Relaxed structures: GaSb/In0.1875Al0.0625Ga0.75Sb on GaSb(001)

Each layer is strained to the substrate's lattice, and an alloy is one quasirandom cell.

A superlattice of the two layers (AlGa42In5Sb48), relaxed in r2SCAN:
96
Lattice="8.6394 0 0 0 8.6394 0 0 0 37.1322" pbc="T T T"
Ga 0.017 0.021 0.739
Ga 4.301 0.024 0.742
Ga 0.017 4.297 0.74
Ga 4.3 4.299 0.792
Sb 2.158 0.026 2.291
Sb 6.48 0.002 2.252
Sb 2.146 4.293 2.309
Sb 6.49 4.316 2.268
Ga 2.154 2.155 3.844
Ga 6.482 2.155 3.794
Ga 2.153 6.483 3.795
Ga 6.481 6.482 3.789
Sb 4.329 2.158 5.337
Sb 8.626 2.157 5.345
Sb 4.319 6.479 5.32
Sb 8.636 6.482 5.326
Ga 4.321 4.322 6.858
Ga 8.634 4.323 6.86
Ga 4.321 8.635 6.857
Ga 8.634 8.635 6.86
Sb 2.158 4.319 8.384
Sb 6.478 4.321 8.388
Sb 2.157 8.637 8.379
Sb 6.479 8.636 8.384
Ga 2.155 2.155 9.91
Ga 6.48 2.155 9.909
Ga 2.155 6.482 9.909
Ga 6.48 6.482 9.909
Sb 4.319 2.149 11.431
Sb 8.637 2.158 11.443
Sb 4.32 6.489 11.426
Sb 8.635 6.48 11.439
Ga 4.323 4.322 12.93
Ga 8.635 4.322 12.968
Ga 4.322 8.635 12.973
Ga 8.635 8.635 12.971
Sb 2.181 4.331 14.461
Sb 6.457 4.32 14.479
Sb 2.158 8.629 14.495
Sb 6.48 8.636 14.513
Ga 2.178 2.176 15.977
Ga 6.461 2.174 16.024
Ga 2.177 6.464 16.025
Ga 6.461 6.462 16.033
Sb 0.024 2.241 17.484
Sb 0.003 6.394 17.524
Sb 4.293 2.152 17.552
Sb 4.315 6.488 17.592
In 0.028 0.016 19.135
Ga 4.293 0.019 19.126
Ga 0.031 4.299 19.121
Ga 4.303 4.303 19.083
Sb 6.465 4.235 20.584
Sb 6.386 0.094 20.701
Sb 2.192 4.317 20.679
Sb 2.254 8.638 20.797
Ga 2.201 2.193 22.272
Ga 6.435 2.201 22.258
Ga 2.216 6.444 22.273
In 6.445 6.448 22.26
Sb 8.633 2.244 23.734
Sb 0.095 6.395 23.818
Sb 4.321 2.181 23.866
Sb 4.246 6.475 23.948
In 0.011 0.023 25.411
Ga 4.305 0.025 25.437
Al 0.014 4.299 25.412
Ga 4.308 4.308 25.432
Sb 6.462 4.319 26.949
Sb 6.396 0.001 27.046
Sb 2.178 4.305 26.968
Sb 2.241 0.012 27.066
Ga 2.195 2.192 28.533
Ga 6.442 2.192 28.533
Ga 2.195 6.446 28.533
Ga 6.443 6.447 28.533
Sb 0.011 2.242 29.988
Sb 0 6.396 30.009
Sb 4.304 2.179 30.105
Sb 4.318 6.461 30.125
In 0.022 0.011 31.631
Ga 4.3 0.013 31.632
Ga 0.023 4.305 31.615
Ga 4.307 4.307 31.661
Sb 6.495 4.238 33.128
Sb 6.39 0.09 33.209
Sb 2.155 4.32 33.209
Sb 2.25 8.636 33.291
Ga 2.177 2.181 34.78
Ga 6.461 2.187 34.779
Ga 2.183 6.456 34.788
In 6.469 6.46 34.788
Sb 0 2.159 36.299
Sb 4.318 2.188 36.336
Sb 0.093 6.479 36.388
Sb 4.236 6.457 36.425
